Relaxed surfaces of Sc4Pt3Cu (Pm)

Miller indices refer to the conventional cell with roughly a = 5.3 Å, b = 4.4 Å, c = 6.4 Å, beta = 90.4°. A slab's termination, or an adsorbate's site, needn't be the most stable one. Unless it was free, the lattice is the bulk crystal's, which may come from another functional.

A (012) slab (8 Cu, 24 Pt and 32 Sc atoms), relaxed in r2SCAN with the first 32 atoms held:
64
Lattice="10.4612 0 0 -0.0372 10.8563 0 0 0 23.6238" pbc="T T F"
Pt 4.161 1.241 6.425
Pt 9.392 1.241 6.425
Sc 5.144 3.903 6.448
Sc 10.375 3.903 6.448
Cu 5.204 6.762 6.355
Cu 10.435 6.762 6.355
Sc 4.076 9.375 6.445
Sc 9.307 9.375 6.445
Sc 1.485 0.741 7.022
Sc 6.715 0.741 7.022
Sc 2.613 6.156 7.027
Sc 7.844 6.156 7.027
Pt 2.431 3.401 7.061
Pt 7.662 3.401 7.061
Pt 1.481 8.766 7.172
Pt 6.712 8.766 7.172
Pt 4.211 4.734 8.839
Pt 9.441 4.734 8.839
Cu 5.162 10.199 8.789
Cu 10.392 10.199 8.789
Sc 4.076 1.945 8.942
Sc 9.306 1.945 8.942
Sc 5.192 7.333 8.997
Sc 10.422 7.333 8.997
Sc 1.51 4.205 9.561
Sc 6.741 4.205 9.561
Sc 2.56 9.638 9.554
Sc 7.79 9.638 9.554
Pt 1.458 1.355 9.746
Pt 6.689 1.355 9.746
Pt 2.495 6.848 9.657
Pt 7.726 6.848 9.657
Cu -0.008 2.885 11.406
Cu 5.222 2.885 11.406
Pt 4.179 8.287 11.437
Pt 9.41 8.289 11.436
Sc 0.012 0.026 11.615
Sc 5.244 0.026 11.617
Sc 4.054 5.487 11.558
Sc 9.283 5.489 11.559
Sc 1.479 7.756 12.13
Sc 6.71 7.755 12.128
Sc 2.63 2.335 12.153
Sc 7.861 2.335 12.15
Pt 1.432 4.907 12.336
Pt 6.664 4.907 12.336
Pt 2.507 10.408 12.268
Pt 7.737 10.405 12.27
Pt 4.319 0.905 14.011
Pt 9.551 0.907 14.007
Cu 5.113 6.374 13.958
Cu 10.345 6.372 13.963
Sc 4.073 8.978 14.107
Sc 9.305 8.978 14.107
Sc 0.021 3.488 14.172
Sc 5.253 3.488 14.17
Sc 2.511 5.762 14.649
Sc 1.6 0.33 14.681
Sc 6.834 0.339 14.684
Pt 2.567 3.016 14.72
Pt 7.797 3.022 14.711
Sc 7.74 5.769 14.652
Pt 1.513 8.335 14.697
Pt 6.744 8.34 14.692
